Relaxed structures: CaLaTi2O6

One point defect at a time was put into CaLaTi2O6: Ti vacancy; Ca-on-La antisite. The perfect cell has 40 atoms. Its lattice was held, and the atoms relaxed.

CaLaTi2O6 (R32), relaxed in PBEsol:
{"group": "R32", "cell": {"a": 5.491, "c": 13.287}, "sites": [["Ca", "3a", 0, 0, 0], ["La", "3b", 0, 0, 0.5], ["O", "9d", 0, 0.4314, 0], ["O", "9e", 0, 0.5601, 0.5], ["Ti", "6c", 0, 0, 0.2506]]}

A neutral Ti vacancy in CaLaTi2O6 (R32), 40-atom cell, relaxed in PBEsol:
{"group": "R3", "cell": {"a": 10.981, "c": 13.287}, "sites": [["Ca", "3a", 0, 0, 0.9602], ["Ca", "9b", 0.0126, 0.5065, 0.0091], ["La", "3a", 0, 0, 0.5505], ["La", "9b", 0.0142, 0.5087, 0.4914], ["O", "9b", 0.0052, 0.7234, 0.4877], ["O", "9b", 0.0125, 0.7952, 0.993], ["O", "9b", 0.0402, 0.8539, 0.665], ["O", "9b", 0.0506, 0.3746, 0.6756], ["O", "9b", 0.0583, 0.1719, 0.1687], ["O", "9b", 0.1193, 0.4492, 0.1729], ["O", "9b", 0.1706, 0.1077, 0.3279], ["O", "9b", 0.1768, 0.0548, 0.8377], ["Ti", "3a", 0, 0, 0.2532], ["Ti", "9b", 0.0003, 0.4961, 0.2497], ["Ti", "9b", 0.0043, 0.5036, 0.7501]]}

A neutral Ca-on-La antisite in CaLaTi2O6 (R32), 40-atom cell, relaxed in PBEsol:
{"group": "R32", "cell": {"a": 10.981, "c": 13.287}, "sites": [["Ca", "3a", 0, 0, 0], ["Ca", "3b", 0, 0, 0.5], ["Ca", "9d", 0, 0.5007, 0], ["La", "9e", 0, 0.4999, 0.5], ["O", "9d", 0, 0.2851, 0], ["O", "9d", 0, 0.7835, 0], ["O", "9e", 0, 0.217, 0.5], ["O", "9e", 0, 0.7186, 0.5], ["O", "18f", 0.0498, 0.8817, 0.669], ["O", "18f", 0.0533, 0.1671, 0.1661], ["Ti", "6c", 0, 0, 0.2513], ["Ti", "18f", 0.003, 0.5011, 0.2501]]}
